Relaxed point defects in MgZnSe6Al2Te2Ga2 (P-3m1)

Each is one defect in a periodic cell, named by the atoms that it adds and removes. Nearby atoms may have rearranged, and its site needn't be the most stable one. Unless it was free, the lattice is the bulk crystal's, which may come from another functional.

Ga in place of one Se atom (Al14Ga15Mg7Se41Te14Zn7, charge +3), loosely relaxed in r2SCAN+rVV10:
98
Lattice="1.9808 10.2925 0 9.904 3.4308 0 3.9616 0 -26.1692" pbc="T T T"
Se 7.9 2.295 -24.773
Se 5.92 5.725 -24.767
Se 9.881 5.726 -24.765
Se 13.842 5.725 -24.771
Se 7.901 9.155 -24.772
Se 11.861 9.156 -24.767
Se 13.843 12.587 -24.767
Al 3.931 2.292 -22.475
Al 7.891 2.291 -22.477
Al 5.911 5.721 -22.47
Al 9.872 5.722 -22.468
Al 7.893 9.154 -22.476
Al 11.852 9.153 -22.47
Al 13.834 12.584 -22.471
Se 5.916 1.143 -21.471
Se 7.896 4.571 -21.464
Se 11.861 4.576 -21.464
Se 5.919 8.006 -21.468
Se 9.875 8.006 -21.461
Se 13.838 8.003 -21.465
Se 11.855 11.437 -21.466
Te 3.997 2.289 -18.014
Te 7.913 2.263 -18.036
Te 5.945 5.74 -18.043
Te 9.909 5.715 -18.017
Te 11.9 9.147 -18.035
Te 7.92 9.179 -18.035
Te 13.857 12.577 -18.044
Ga 3.986 4.578 -16.759
Ga 7.917 4.554 -16.791
Ga 11.915 4.564 -16.783
Ga 5.95 8.017 -16.77
Ga 9.908 8.016 -16.79
Ga 11.893 11.427 -16.762
Ga 7.946 11.43 -16.663
Se 3.999 4.542 -14.41
Se 7.831 4.472 -14.446
Se 11.987 4.554 -14.438
Se 5.965 8.083 -14.416
Se 9.834 8.1 -14.444
Se 11.803 11.445 -14.411
Ga 7.978 11.376 -14.041
Zn 9.902 3.494 -13.275
Zn 7.939 6.807 -13.298
Zn 11.814 6.855 -13.307
Zn 3.951 6.877 -13.249
Zn 5.905 3.684 -12.714
Zn 5.719 10.172 -12.715
Zn 10.14 10.173 -12.688
Se 9.894 5.718 -11.897
Se 3.967 2.275 -11.813
Se 7.897 2.278 -11.805
Se 7.937 9.177 -11.808
Se 5.959 5.887 -11.734
Se 12.028 9.035 -11.738
Se 3.805 9.077 -11.736
Ga 9.892 5.709 -9.559
Ga 3.986 2.274 -9.437
Ga 7.888 2.262 -9.431
Ga 5.938 5.733 -9.394
Ga 3.933 9.138 -9.395
Ga 11.893 9.131 -9.395
Ga 7.913 9.18 -9.434
Te 1.962 1.166 -8.214
Te 7.954 4.563 -8.207
Te 9.887 7.962 -8.213
Te 3.977 4.549 -8.142
Te 5.948 8.024 -8.145
Te 7.92 11.428 -8.124
Te 11.86 11.417 -8.141
Se 3.991 2.282 -4.708
Se 2.009 5.713 -4.715
Se 5.973 5.714 -4.714
Se 9.933 5.713 -4.714
Se 3.988 9.147 -4.712
Se 7.955 9.145 -4.707
Se 9.93 12.576 -4.708
Al 2.013 1.137 -3.704
Al 3.995 4.567 -3.706
Al 7.958 4.567 -3.705
Al 5.975 7.997 -3.706
Al 9.94 7.995 -3.704
Al 7.956 11.428 -3.698
Al 11.917 11.427 -3.705
Se 2.004 1.132 -1.408
Se 3.986 4.563 -1.409
Se 7.947 4.565 -1.408
Se 2.004 7.994 -1.408
Se 5.966 7.993 -1.409
Se 9.927 7.995 -1.407
Se 7.948 11.425 -1.403
Mg 1.981 3.429 -0.004
Mg 5.944 3.43 -0.004
Mg 3.962 6.858 -0.005
Mg 7.923 6.86 -0.003
Mg 1.98 10.291 -0.003
Mg 5.943 10.29 -0.005
Mg 9.905 10.291 0.001

Ga in place of one Se atom (Al14Ga15Mg7Se41Te14Zn7, charge -1), relaxed in r2SCAN+rVV10:
98
Lattice="1.9808 10.2925 0 9.904 3.4308 0 3.9616 0 -26.1692" pbc="T T T"
Mg 9.895 3.431 -26.121
Mg 7.91 6.863 -26.117
Mg 11.876 6.862 -26.12
Mg 13.853 10.29 -26.116
Mg 5.932 3.408 -26.049
Mg 5.949 10.295 -26.043
Mg 9.879 10.302 -26.041
Se 9.894 5.719 -24.755
Se 7.959 2.316 -24.702
Se 5.919 5.702 -24.734
Se 13.81 5.732 -24.699
Se 7.916 9.095 -24.691
Se 11.873 9.155 -24.73
Se 13.867 12.569 -24.736
Al 9.869 5.703 -22.458
Al 7.935 2.329 -22.35
Al 5.862 5.657 -22.436
Al 11.833 9.193 -22.431
Al 13.888 12.547 -22.436
Al 3.858 2.287 -22.347
Al 7.902 9.058 -22.335
Ga 5.911 1.122 -21.724
Se 11.763 4.52 -21.441
Se 7.908 4.656 -21.439
Se 5.895 7.888 -21.429
Se 9.95 7.923 -21.436
Se 13.757 8.034 -21.433
Se 11.946 11.457 -21.435
Te 3.971 2.293 -18.055
Te 7.921 2.294 -18.057
Te 7.929 9.164 -18.058
Te 5.948 5.726 -18.042
Te 9.907 5.73 -18.042
Te 11.887 9.159 -18.038
Te 13.867 12.592 -18.047
Ga 3.974 4.578 -16.76
Ga 7.934 4.577 -16.758
Ga 11.894 4.579 -16.762
Ga 5.949 8.013 -16.766
Ga 9.912 8.009 -16.759
Ga 7.936 11.44 -16.753
Ga 11.895 11.441 -16.759
Se 3.961 4.574 -14.43
Se 7.923 4.574 -14.43
Se 11.888 4.586 -14.434
Se 5.94 8.008 -14.435
Se 9.896 8.013 -14.43
Se 7.915 11.442 -14.426
Se 11.88 11.439 -14.431
Zn 5.951 3.431 -13.116
Zn 9.914 3.432 -13.135
Zn 3.967 6.854 -13.129
Zn 7.926 6.86 -13.133
Zn 11.885 6.868 -13.125
Zn 5.938 10.287 -13.13
Zn 9.897 10.293 -13.129
Se 3.968 2.28 -11.809
Se 7.933 2.281 -11.809
Se 5.951 5.712 -11.809
Se 9.912 5.71 -11.814
Se 3.966 9.138 -11.812
Se 7.925 9.141 -11.81
Se 11.887 9.144 -11.811
Ga 3.951 2.276 -9.487
Ga 7.908 2.276 -9.485
Ga 5.929 5.707 -9.485
Ga 9.894 5.705 -9.491
Ga 3.952 9.139 -9.489
Ga 7.914 9.14 -9.488
Ga 11.872 9.138 -9.488
Te 1.977 1.127 -8.191
Te 3.954 4.556 -8.188
Te 7.917 4.56 -8.19
Te 5.939 7.99 -8.191
Te 9.899 7.985 -8.193
Te 7.917 11.418 -8.186
Te 11.881 11.419 -8.191
Se 3.954 2.289 -4.664
Se 1.98 5.728 -4.682
Se 5.943 5.724 -4.674
Se 9.914 5.719 -4.664
Se 3.964 9.162 -4.664
Se 7.927 9.153 -4.682
Se 9.902 12.582 -4.678
Al 1.987 1.144 -3.612
Al 3.963 4.578 -3.647
Al 7.928 4.573 -3.647
Al 5.951 8.008 -3.644
Al 9.909 8.008 -3.647
Al 7.927 11.434 -3.646
Al 11.889 11.438 -3.645
Se 3.939 4.57 -1.371
Se 7.924 4.568 -1.37
Se 1.968 8.014 -1.367
Se 5.932 8.019 -1.368
Se 9.902 8.001 -1.369
Se 7.904 11.43 -1.368
Se 1.97 1.14 -1.329

Ga in place of one Se atom (Al14Ga15Mg7Se41Te14Zn7, charge +2, atomic moments summing to 0.6 μB), relaxed in r2SCAN+rVV10:
98
Lattice="1.9808 10.2925 0 9.904 3.4308 0 3.9616 0 -26.1692" pbc="T T T"
Se 7.934 2.285 -24.789
Se 5.953 5.714 -24.793
Se 9.913 5.715 -24.791
Se 13.875 5.715 -24.796
Se 7.934 9.146 -24.789
Se 11.895 9.143 -24.793
Se 13.875 12.575 -24.796
Al 4.003 2.262 -22.512
Al 7.963 2.261 -22.504
Al 5.98 5.686 -22.508
Al 9.947 5.689 -22.506
Al 7.964 9.123 -22.505
Al 11.935 9.115 -22.508
Al 13.91 12.555 -22.513
Se 5.984 1.115 -21.491
Se 7.969 4.547 -21.485
Se 11.939 4.542 -21.495
Se 5.988 7.968 -21.497
Se 9.957 7.972 -21.49
Se 13.918 7.965 -21.487
Se 11.94 11.399 -21.499
Te 8.172 2.153 -18.254
Te 8.14 9.044 -18.202
Te 10.223 5.537 -18.146
Te 12.228 8.994 -18.089
Te 14.197 12.525 -18.113
Te 6.154 5.64 -17.997
Te 4.37 2.179 -17.74
Ga 10.135 7.864 -17.037
Ga 12.172 11.37 -16.992
Ga 8.201 4.408 -16.922
Ga 6.236 7.942 -16.757
Ga 12.174 4.454 -16.743
Ga 8.426 11.196 -16.656
Ga 4.238 4.517 -16.581
Se 9.944 7.985 -14.682
Se 7.896 4.303 -14.588
Ga 9.556 10.525 -14.556
Se 11.943 11.402 -14.633
Se 12.068 4.574 -14.396
Se 6.058 8.043 -14.411
Se 4.014 4.547 -14.232
Zn 7.962 6.642 -13.719
Zn 9.986 3.533 -13.503
Zn 11.767 6.931 -13.087
Zn 3.865 6.818 -13.023
Zn 5.629 10.242 -12.607
Zn 5.605 3.671 -12.324
Zn 9.549 10.501 -12.08
Se 9.709 5.803 -11.979
Se 3.621 9.115 -11.788
Se 7.724 2.56 -11.66
Se 11.657 9.243 -11.737
Se 3.706 2.319 -11.606
Se 5.826 5.964 -11.618
Se 7.63 9.165 -11.635
Ga 9.598 5.862 -9.623
Ga 3.667 9.221 -9.425
Ga 11.638 9.242 -9.388
Ga 3.698 2.379 -9.253
Ga 7.627 2.442 -9.301
Ga 5.659 5.862 -9.29
Ga 7.62 9.306 -9.29
Te 1.618 1.238 -8.216
Te 9.645 8.065 -8.184
Te 7.721 4.756 -8.118
Te 11.614 11.523 -8.111
Te 3.687 4.684 -8.047
Te 5.636 8.16 -8.04
Te 7.678 11.563 -7.988
Se 3.917 2.32 -4.715
Se 1.942 5.754 -4.715
Se 5.905 5.752 -4.72
Se 9.871 5.752 -4.718
Se 3.919 9.187 -4.713
Se 7.889 9.182 -4.723
Se 9.866 12.616 -4.72
Al 1.946 1.172 -3.693
Al 3.93 4.602 -3.7
Al 7.896 4.605 -3.702
Al 5.911 8.036 -3.703
Al 9.875 8.03 -3.701
Al 7.892 11.464 -3.702
Al 11.853 11.466 -3.699
Se 1.986 1.146 -1.411
Se 3.966 4.579 -1.417
Se 7.926 4.576 -1.419
Se 1.984 8.008 -1.416
Se 5.947 8.008 -1.42
Se 9.907 8.008 -1.418
Se 7.926 11.437 -1.419
Mg 1.988 3.431 -0.017
Mg 5.949 3.43 -0.02
Mg 3.969 6.863 -0.018
Mg 7.93 6.86 -0.021
Mg 1.988 10.292 -0.018
Mg 5.951 10.292 -0.015
Mg 9.911 10.29 -0.019

Ga in place of one Te atom (Al14Ga15Mg7Se42Te13Zn7, charge +1), loosely relaxed in r2SCAN+rVV10:
98
Lattice="1.9808 10.2925 0 9.904 3.4308 0 3.9616 0 -26.1692" pbc="T T T"
Se 7.856 2.327 -24.803
Se 5.874 5.759 -24.797
Se 9.84 5.76 -24.796
Se 13.801 5.76 -24.806
Se 7.857 9.193 -24.799
Se 11.822 9.192 -24.801
Se 13.803 12.627 -24.799
Al 3.864 2.35 -22.521
Al 7.826 2.352 -22.516
Al 5.839 5.775 -22.509
Al 9.809 5.787 -22.508
Al 7.82 9.214 -22.511
Al 11.787 9.219 -22.514
Al 13.774 12.652 -22.511
Se 5.844 1.209 -21.495
Se 7.826 4.633 -21.506
Se 11.799 4.647 -21.49
Se 5.844 8.06 -21.501
Se 9.81 8.075 -21.505
Se 13.763 8.055 -21.496
Se 11.796 11.507 -21.511
Te 9.55 5.971 -18.154
Te 7.68 2.441 -18.079
Te 7.532 9.232 -18.106
Te 11.647 9.545 -18.08
Te 5.475 5.679 -18.028
Te 13.694 13.054 -18.016
Ga 11.907 5.37 -17.086
Ga 13.22 7.669 -17.069
Ga 5.585 1.3 -16.963
Ga 9.647 8.296 -16.918
Ga 7.598 4.732 -16.816
Ga 5.555 8.063 -16.791
Ga 11.725 11.831 -16.683
Ga 4.217 2.143 -15.188
Se 3.912 4.455 -14.677
Se 11.951 4.691 -14.716
Se 9.951 8.045 -14.58
Se 7.961 4.516 -14.506
Se 5.846 8.026 -14.411
Se 8.191 11.275 -14.411
Se 11.991 11.546 -14.36
Zn 7.946 6.848 -13.735
Zn 12.018 6.692 -13.109
Zn 10.242 10.109 -13.085
Zn 6.315 3.261 -12.867
Zn 6.475 10.09 -12.816
Zn 4.282 6.845 -12.669
Zn 10.083 3.169 -12.642
Se 10.066 5.534 -11.895
Se 4.192 2.144 -11.838
Se 6.223 5.571 -11.793
Se 8.288 8.847 -11.755
Se 12.178 8.991 -11.847
Se 4.275 9.109 -11.647
Se 10.111 12.326 -11.626
Ga 10.068 5.571 -9.553
Ga 4.113 2.152 -9.485
Ga 6.086 5.59 -9.459
Ga 12.041 9.036 -9.49
Ga 8.068 9.005 -9.44
Ga 4.121 9.034 -9.308
Ga 10.03 12.457 -9.295
Te 2.132 1.063 -8.158
Te 4.112 4.432 -8.203
Te 8.102 4.493 -8.161
Te 10.09 7.848 -8.227
Te 6.124 7.845 -8.119
Te 8.026 11.278 -8.127
Te 12.045 11.266 -8.111
Se 3.936 2.302 -4.732
Se 1.955 5.727 -4.731
Se 5.913 5.729 -4.733
Se 9.878 5.732 -4.732
Se 3.936 9.163 -4.733
Se 7.901 9.16 -4.732
Se 9.877 12.594 -4.737
Al 1.957 1.156 -3.713
Al 3.937 4.583 -3.709
Al 7.899 4.586 -3.714
Al 5.92 8.014 -3.715
Al 9.882 8.014 -3.71
Al 7.899 11.446 -3.714
Al 11.86 11.444 -3.715
Se 1.923 1.176 -1.431
Se 3.904 4.61 -1.428
Se 7.863 4.608 -1.433
Se 1.923 8.038 -1.433
Se 5.881 8.038 -1.432
Se 9.845 8.039 -1.429
Se 7.865 11.47 -1.433
Mg 1.919 3.47 -0.026
Mg 5.88 3.468 -0.023
Mg 9.842 3.468 -0.028
Mg 3.898 6.9 -0.019
Mg 7.859 6.9 -0.026
Mg 5.882 10.33 -0.026
Mg 9.842 10.333 -0.023

Ga in place of one Te atom (Al14Ga15Mg7Se42Te13Zn7, charge +3), loosely relaxed in r2SCAN+rVV10:
98
Lattice="1.9808 10.2925 0 9.904 3.4308 0 3.9616 0 -26.1692" pbc="T T T"
Se 7.895 2.294 -24.795
Se 5.913 5.726 -24.794
Se 9.877 5.726 -24.797
Se 13.838 5.727 -24.793
Se 7.895 9.158 -24.795
Se 11.858 9.156 -24.794
Se 13.838 12.589 -24.796
Al 3.918 2.298 -22.506
Al 7.872 2.297 -22.509
Al 5.89 5.723 -22.508
Al 9.863 5.728 -22.511
Al 7.874 9.165 -22.508
Al 11.845 9.158 -22.508
Al 13.82 12.599 -22.51
Se 5.898 1.153 -21.475
Se 7.882 4.582 -21.491
Se 11.847 4.587 -21.477
Se 5.896 8.01 -21.492
Se 9.86 8.014 -21.49
Se 13.822 8.006 -21.474
Se 11.843 11.445 -21.494
Te 9.785 5.822 -18.173
Te 7.812 2.341 -18.116
Te 5.83 5.714 -18.121
Te 7.74 9.151 -18.121
Te 11.767 9.273 -18.138
Te 13.791 12.648 -18.133
Ga 3.803 4.668 -16.872
Ga 11.497 4.517 -16.82
Ga 7.8 4.604 -16.785
Ga 5.796 7.993 -16.757
Ga 9.8 8.11 -16.825
Ga 7.889 11.406 -16.832
Ga 11.781 11.526 -16.728
Ga 4.023 2.329 -15.695
Se 12.05 4.664 -14.581
Se 3.998 4.502 -14.505
Se 7.976 4.52 -14.458
Se 9.935 8.029 -14.489
Se 5.884 8.01 -14.417
Se 7.991 11.402 -14.448
Se 11.932 11.494 -14.388
Zn 7.931 6.831 -13.447
Zn 10.076 10.207 -13.061
Zn 6.091 3.468 -12.899
Zn 11.877 6.874 -12.925
Zn 4.078 6.999 -12.781
Zn 6.211 10.174 -12.832
Zn 9.838 3.313 -12.705
Se 4.037 2.257 -11.865
Se 9.921 5.672 -11.854
Se 6.041 5.74 -11.802
Se 8.104 9.014 -11.783
Se 12.021 9.144 -11.795
Se 7.921 2.163 -11.7
Se 4.054 9.242 -11.725
Ga 4.003 2.264 -9.489
Ga 5.99 5.697 -9.452
Ga 9.956 5.688 -9.495
Ga 4.007 9.139 -9.364
Ga 7.968 9.117 -9.44
Ga 11.934 9.131 -9.431
Ga 9.931 12.553 -9.346
Te 2.033 1.153 -8.175
Te 4.021 4.537 -8.198
Te 7.988 4.573 -8.171
Te 5.999 7.966 -8.155
Te 9.965 7.962 -8.195
Te 7.929 11.393 -8.159
Te 11.94 11.393 -8.131
Se 3.98 2.287 -4.742
Se 1.999 5.715 -4.749
Se 5.959 5.715 -4.746
Se 9.923 5.715 -4.746
Se 3.981 9.15 -4.746
Se 7.945 9.145 -4.745
Se 9.921 12.576 -4.746
Al 2.003 1.139 -3.725
Al 3.982 4.569 -3.726
Al 7.945 4.569 -3.729
Al 5.965 7.999 -3.729
Al 9.929 7.997 -3.727
Al 7.944 11.429 -3.728
Al 11.908 11.428 -3.729
Se 1.987 1.139 -1.435
Se 3.968 4.571 -1.435
Se 7.929 4.569 -1.438
Se 1.987 8.002 -1.438
Se 5.948 8.002 -1.438
Se 9.911 8.001 -1.436
Se 7.929 11.431 -1.437
Mg 1.97 3.433 -0.034
Mg 5.931 3.432 -0.036
Mg 9.893 3.434 -0.035
Mg 3.95 6.864 -0.035
Mg 7.913 6.863 -0.036
Mg 5.932 10.294 -0.035
Mg 9.893 10.294 -0.036

Ga in place of one Te atom (Al14Ga15Mg7Se42Te13Zn7, charge -1), loosely relaxed in r2SCAN+rVV10:
98
Lattice="1.9808 10.2925 0 9.904 3.4308 0 3.9616 0 -26.1692" pbc="T T T"
Mg 5.938 3.434 -26.151
Mg 9.899 3.434 -26.151
Mg 13.861 3.434 -26.15
Mg 7.921 6.863 -26.157
Mg 9.896 10.297 -26.158
Mg 13.862 10.297 -26.156
Mg 11.88 6.863 -26.149
Se 7.922 2.292 -24.757
Se 5.943 5.722 -24.762
Se 9.901 5.72 -24.752
Se 13.864 5.721 -24.754
Se 7.92 9.146 -24.76
Se 11.877 9.158 -24.769
Se 13.864 12.582 -24.757
Al 3.95 2.299 -22.456
Al 7.924 2.302 -22.46
Al 5.933 5.73 -22.466
Al 9.889 5.725 -22.455
Al 7.916 9.138 -22.464
Al 11.864 9.17 -22.474
Al 13.856 12.581 -22.461
Se 5.945 1.135 -21.483
Se 7.912 4.581 -21.45
Se 11.879 4.575 -21.469
Se 5.934 8.003 -21.456
Se 9.902 8.008 -21.457
Se 13.848 8.026 -21.485
Se 11.88 11.445 -21.453
Ga 4.249 2.435 -18.654
Te 7.84 2.215 -17.954
Te 7.85 9.035 -18.024
Te 11.903 9.284 -17.97
Te 5.752 5.459 -17.944
Te 10.01 5.73 -17.945
Te 13.965 12.882 -17.924
Ga 5.498 1.146 -16.784
Ga 7.934 4.54 -16.755
Ga 5.836 7.883 -16.775
Ga 9.876 8.063 -16.761
Ga 3.599 4.171 -16.693
Ga 11.929 11.602 -16.695
Ga 12.412 5.062 -16.641
Se 3.936 4.587 -14.394
Se 7.925 4.565 -14.409
Se 11.913 4.609 -14.381
Se 5.927 7.993 -14.433
Se 9.922 8.016 -14.422
Se 7.948 11.398 -14.432
Se 11.905 11.489 -14.367
Zn 5.915 3.394 -13.195
Zn 7.925 6.866 -13.193
Zn 5.982 10.372 -13.16
Zn 11.945 6.838 -13.125
Zn 3.986 6.909 -13.078
Zn 9.907 10.27 -13.11
Zn 9.863 3.425 -13.011
Se 7.895 2.257 -11.769
Se 5.949 5.7 -11.81
Se 9.909 5.719 -11.79
Se 7.919 9.127 -11.795
Se 11.896 9.148 -11.778
Se 3.992 9.183 -11.77
Se 3.998 2.294 -11.724
Ga 7.893 2.27 -9.455
Ga 5.904 5.707 -9.497
Ga 9.886 5.696 -9.477
Ga 3.95 9.149 -9.456
Ga 7.9 9.132 -9.484
Ga 11.865 9.145 -9.464
Ga 3.955 2.283 -9.426
Te 7.892 4.564 -8.182
Te 5.933 7.981 -8.173
Te 9.889 7.982 -8.179
Te 11.875 11.426 -8.162
Te 1.963 1.133 -8.147
Te 3.951 4.574 -8.148
Te 7.917 11.399 -8.142
Se 3.962 2.294 -4.694
Se 1.981 5.726 -4.693
Se 5.944 5.723 -4.69
Se 9.904 5.726 -4.69
Se 3.964 9.156 -4.69
Se 7.926 9.154 -4.691
Se 9.905 12.589 -4.691
Al 1.986 1.147 -3.683
Al 3.966 4.577 -3.684
Al 7.929 4.578 -3.679
Al 5.949 8.007 -3.683
Al 9.91 8.008 -3.681
Al 7.928 11.439 -3.685
Al 11.889 11.439 -3.684
Se 1.973 1.148 -1.392
Se 3.956 4.576 -1.393
Se 7.917 4.578 -1.389
Se 1.976 8.01 -1.394
Se 5.938 8.007 -1.393
Se 9.897 8.008 -1.39
Se 7.917 11.441 -1.395

Ga in place of one Te atom (Al14Ga15Mg7Se42Te13Zn7, charge -3), loosely relaxed in r2SCAN+rVV10:
98
Lattice="1.9808 10.2925 0 9.904 3.4308 0 3.9616 0 -26.1692" pbc="T T T"
Mg 9.905 3.439 -26.151
Mg 7.925 6.867 -26.158
Mg 9.903 10.297 -26.153
Mg 13.869 10.299 -26.151
Mg 3.963 0.018 -26.12
Mg 5.934 3.431 -26.123
Mg 11.897 6.861 -26.121
Se 7.93 2.291 -24.754
Se 5.947 5.728 -24.753
Se 9.901 5.723 -24.752
Se 7.928 9.148 -24.753
Se 11.883 9.159 -24.754
Se 13.865 12.582 -24.75
Se 13.868 5.724 -24.683
Al 3.959 2.297 -22.355
Al 7.926 2.293 -22.448
Al 5.934 5.739 -22.447
Al 9.888 5.715 -22.446
Al 7.935 9.15 -22.447
Al 11.879 9.168 -22.448
Al 13.855 12.582 -22.444
Se 7.908 4.576 -21.455
Se 5.945 8.015 -21.455
Se 9.907 7.998 -21.455
Se 5.973 1.13 -21.448
Se 11.853 4.56 -21.446
Se 13.859 8.044 -21.443
Se 11.88 11.443 -21.445
Ga 3.997 2.311 -18.564
Te 5.874 5.689 -17.956
Te 7.929 9.211 -17.983
Te 13.874 12.665 -17.956
Te 7.903 2.276 -17.948
Te 9.936 5.712 -17.95
Te 11.917 9.173 -17.95
Ga 5.531 1.38 -16.832
Ga 3.899 4.103 -16.803
Ga 7.918 4.587 -16.765
Ga 12.313 4.877 -16.816
Ga 5.951 8.002 -16.784
Ga 9.893 8.035 -16.778
Ga 11.909 11.473 -16.734
Se 3.952 4.604 -14.427
Se 7.911 4.578 -14.401
Se 11.876 4.589 -14.444
Se 5.939 8.018 -14.417
Se 9.905 8.014 -14.415
Se 7.938 11.434 -14.446
Se 11.887 11.456 -14.379
Zn 5.951 10.357 -13.257
Zn 5.89 3.4 -13.234
Zn 11.943 6.838 -13.223
Zn 7.927 6.865 -13.158
Zn 9.895 10.293 -13.151
Zn 9.908 3.447 -13.139
Zn 3.973 6.873 -13.126
Se 7.918 2.288 -11.769
Se 5.95 5.706 -11.772
Se 9.927 5.722 -11.776
Se 11.895 9.132 -11.77
Se 3.989 9.168 -11.771
Se 7.922 9.151 -11.778
Se 3.976 2.281 -11.744
Ga 7.899 2.282 -9.467
Ga 5.921 5.721 -9.468
Ga 9.884 5.709 -9.47
Ga 7.913 9.145 -9.473
Ga 11.868 9.145 -9.467
Ga 3.946 9.15 -9.468
Ga 3.946 2.286 -9.45
Te 1.966 1.136 -8.137
Te 3.952 4.571 -8.135
Te 7.907 4.565 -8.145
Te 5.936 8.001 -8.147
Te 9.896 7.991 -8.145
Te 7.914 11.418 -8.134
Te 11.874 11.427 -8.149
Se 3.941 2.282 -4.684
Se 1.961 5.715 -4.681
Se 5.927 5.714 -4.68
Se 9.886 5.714 -4.677
Se 3.945 9.146 -4.679
Se 7.909 9.144 -4.682
Se 9.887 12.581 -4.681
Al 1.956 1.129 -3.681
Al 3.937 4.56 -3.688
Al 7.9 4.562 -3.679
Al 5.92 7.992 -3.687
Al 9.88 7.991 -3.68
Al 7.899 11.423 -3.693
Al 11.86 11.422 -3.686
Se 1.974 1.152 -1.382
Se 3.953 4.576 -1.391
Se 7.927 4.583 -1.38
Se 1.979 8.02 -1.389
Se 5.949 8.007 -1.391
Se 9.903 8.006 -1.38
Se 7.922 11.442 -1.395

Ga in place of one Te atom (Al14Ga15Mg7Se42Te13Zn7, charge -2, atomic moments summing to 0.6 μB), loosely relaxed in r2SCAN+rVV10:
98
Lattice="1.9808 10.2925 0 9.904 3.4308 0 3.9616 0 -26.1692" pbc="T T T"
Mg 3.958 0.013 -26.112
Mg 5.93 3.429 -26.113
Mg 9.898 3.436 -26.137
Mg 7.919 6.864 -26.144
Mg 11.889 6.86 -26.112
Mg 9.897 10.295 -26.138
Mg 13.863 10.296 -26.137
Se 11.879 9.158 -24.75
Se 7.925 2.29 -24.746
Se 5.943 5.725 -24.749
Se 9.897 5.721 -24.748
Se 13.864 5.722 -24.693
Se 7.922 9.146 -24.748
Se 13.861 12.58 -24.749
Al 3.949 2.295 -22.371
Al 7.921 2.29 -22.441
Al 5.93 5.736 -22.444
Al 9.884 5.717 -22.444
Al 7.927 9.145 -22.443
Al 11.873 9.164 -22.446
Al 13.852 12.579 -22.445
Se 11.851 4.559 -21.451
Se 5.96 1.13 -21.447
Se 7.907 4.576 -21.45
Se 5.94 8.013 -21.449
Se 9.905 7.999 -21.448
Se 13.856 8.038 -21.444
Se 11.88 11.442 -21.442
Ga 4.053 2.33 -18.595
Te 7.893 2.26 -17.962
Te 5.846 5.619 -17.953
Te 9.956 5.735 -17.96
Te 7.909 9.152 -17.996
Te 11.927 9.216 -17.967
Te 13.918 12.743 -17.939
Ga 5.532 1.312 -16.833
Ga 3.805 4.115 -16.776
Ga 7.933 4.572 -16.764
Ga 12.309 4.951 -16.762
Ga 5.928 7.959 -16.777
Ga 9.904 8.061 -16.773
Ga 11.924 11.521 -16.727
Se 7.945 11.421 -14.456
Se 3.947 4.599 -14.429
Se 7.915 4.573 -14.408
Se 11.878 4.593 -14.431
Se 5.939 8.009 -14.421
Se 9.911 8.016 -14.42
Se 11.897 11.467 -14.382
Zn 5.962 10.357 -13.255
Zn 5.89 3.391 -13.244
Zn 11.944 6.84 -13.213
Zn 7.925 6.863 -13.156
Zn 9.891 3.439 -13.1
Zn 3.977 6.889 -13.104
Zn 9.902 10.286 -13.136
Se 3.978 2.279 -11.753
Se 7.906 2.278 -11.783
Se 5.947 5.697 -11.795
Se 9.921 5.722 -11.79
Se 7.922 9.143 -11.796
Se 11.898 9.137 -11.786
Se 3.991 9.176 -11.779
Ga 3.949 2.28 -9.458
Ga 7.898 2.276 -9.479
Ga 5.912 5.715 -9.49
Ga 9.885 5.705 -9.484
Ga 3.948 9.148 -9.475
Ga 7.911 9.14 -9.493
Ga 11.869 9.146 -9.481
Te 1.963 1.131 -8.152
Te 3.949 4.568 -8.152
Te 7.902 4.563 -8.174
Te 5.938 7.994 -8.168
Te 9.893 7.99 -8.172
Te 7.918 11.409 -8.151
Te 11.873 11.426 -8.165
Se 3.951 2.287 -4.684
Se 1.968 5.72 -4.682
Se 5.936 5.719 -4.682
Se 9.895 5.722 -4.681
Se 7.917 9.149 -4.686
Se 3.955 9.152 -4.681
Se 9.896 12.587 -4.683
Al 1.975 1.142 -3.669
Al 3.956 4.572 -3.675
Al 7.92 4.575 -3.666
Al 5.94 8.002 -3.672
Al 9.898 8.003 -3.666
Al 7.919 11.434 -3.677
Al 11.88 11.435 -3.673
Se 1.968 1.149 -1.376
Se 3.947 4.572 -1.384
Se 7.92 4.58 -1.374
Se 1.972 8.015 -1.383
Se 5.941 8.004 -1.382
Se 9.896 8.003 -1.374
Se 7.915 11.439 -1.387
